Relaxed point defects in Ba4Sb3 (I-43d)

Each is one defect in a periodic cell, named by the atoms that it adds and removes. Nearby atoms may have rearranged, and its site needn't be the most stable one. Unless it was free, the lattice is the bulk crystal's, which may come from another functional.

One Ba vacancy (Ba31Sb24), relaxed in r2SCAN+rVV10:
55
Lattice="10.4442 10.4442 0 0 -10.4442 10.4442 10.4442 0 -10.4442" pbc="T T T"
Sb 12.182 1.77 -8.948
Ba 17.564 8.566 -8.662
Sb 16.963 5.227 -7.944
Sb 10.632 2.724 -6.739
Ba 14.107 3.693 -6.701
Ba 11.189 -0.684 -6.219
Ba 20.099 5.993 -6.031
Sb 7.911 -1.294 -5.336
Sb 13.06 6.734 -5.216
Ba 15.093 9.68 -4.643
Ba 14.876 -0.729 -4.487
Ba 16.492 6.058 -4.482
Sb 15.707 2.652 -3.876
Ba 18.939 1.888 -3.461
Ba 12.309 3.394 -3.352
Ba 8.542 1.758 -3.35
Sb 11.736 0.105 -2.776
Sb 9.122 5.102 -2.757
Sb 9.201 -5.249 -2.637
Ba 12.197 -3.108 -2.079
Ba 8.589 -1.869 -1.953
Ba 12.284 6.991 -1.891
Sb 15.513 -2.741 -1.377
Sb 5.171 -2.523 -1.391
Ba 14.926 0.745 -0.858
Ba 6.152 4.433 -0.883
Ba 16.376 4.582 -0.847
Ba 4.605 0.698 -0.737
Sb 10.591 10.387 -0.173
Sb 13.049 4.002 -0.064
Sb 18.449 1.123 -0.037
Sb 7.875 1.265 -0.024
Ba 11.251 0.761 0.594
Ba 9.63 -6.042 0.687
Ba 9.701 4.401 0.681
Sb 10.518 7.872 1.111
Sb 10.575 -2.699 1.159
Ba 7.268 -1.919 1.742
Ba 3.509 -3.363 1.751
Ba 13.91 -3.171 1.841
Sb 6.62 -5.29 2.5
Sb 14.477 0.08 2.491
Sb 3.855 0.217 2.608
Ba 13.83 3.372 3.226
Ba 7.186 1.895 3.295
Ba 7.084 -8.612 3.373
Sb 10.511 2.59 3.93
Ba 11.242 -0.779 4.143
Ba 9.722 -4.371 4.382
Sb 2.58 -3.814 5.033
Sb 7.851 -1.27 5.112
Ba 5.901 -4.541 5.83
Sb 5.002 -7.881 6.672
Ba 1.755 -6.736 6.723
Ba 8.282 -2.119 8.381

One Sb vacancy (Ba32Sb23), relaxed in r2SCAN+rVV10:
55
Lattice="10.4442 10.4442 0 0 -10.4442 10.4442 10.4442 0 -10.4442" pbc="T T T"
Ba 11.039 0.824 -9.795
Ba 17.55 8.614 -8.607
Sb 17.015 5.268 -7.813
Ba 13.854 3.593 -7.004
Sb 10.567 2.519 -6.559
Ba 20.147 5.992 -5.975
Ba 11.039 -0.824 -5.871
Sb 7.774 -1.322 -5.191
Sb 13.054 6.541 -5.232
Ba 14.862 9.662 -4.504
Ba 16.433 6.002 -4.43
Ba 14.868 -0.829 -4.24
Sb 15.618 2.564 -4.019
Ba 19.019 1.859 -3.381
Ba 12.277 3.349 -3.361
Ba 8.569 1.84 -3.305
Sb 9.139 -5.222 -2.611
Sb 11.707 -0.021 -2.565
Sb 9.139 5.222 -2.611
Ba 12.277 7.095 -1.861
Ba 12.288 -3.403 -1.831
Ba 8.574 -1.859 -1.841
Sb 15.668 -2.601 -1.292
Sb 5.174 -2.564 -1.203
Ba 4.423 0.829 -0.982
Ba 16.433 4.442 -0.792
Ba 14.862 0.783 -0.718
Ba 6 4.472 -0.738
Sb 13.103 -6.63 0.047
Sb 18.218 1.322 -0.032
Sb 13.054 3.903 0.01
Sb 7.71 1.274 0.092
Ba 9.703 -5.992 0.752
Ba 11.171 0.774 0.781
Ba 9.708 4.528 0.771
Sb 10.503 -2.643 1.289
Sb 10.567 7.925 1.337
Ba 3.41 -3.593 1.782
Ba 13.859 -3.329 1.828
Ba 7.238 -1.962 1.787
Sb 6.57 -5.268 2.59
Sb 14.361 0 2.611
Ba 7.106 -8.614 3.385
Ba 7.238 1.962 3.435
Ba 13.859 3.329 3.394
Sb 10.503 2.643 3.933
Ba 11.171 -0.774 4.441
Ba 9.708 -4.528 4.451
Sb 7.71 -1.274 5.13
Sb 2.659 -3.814 5.176
Ba 6 -4.472 5.96
Sb 5.224 -7.843 6.514
Ba 1.844 -7.041 7.053
Sb 11.707 0.021 7.787
Ba 8.569 -1.84 8.527
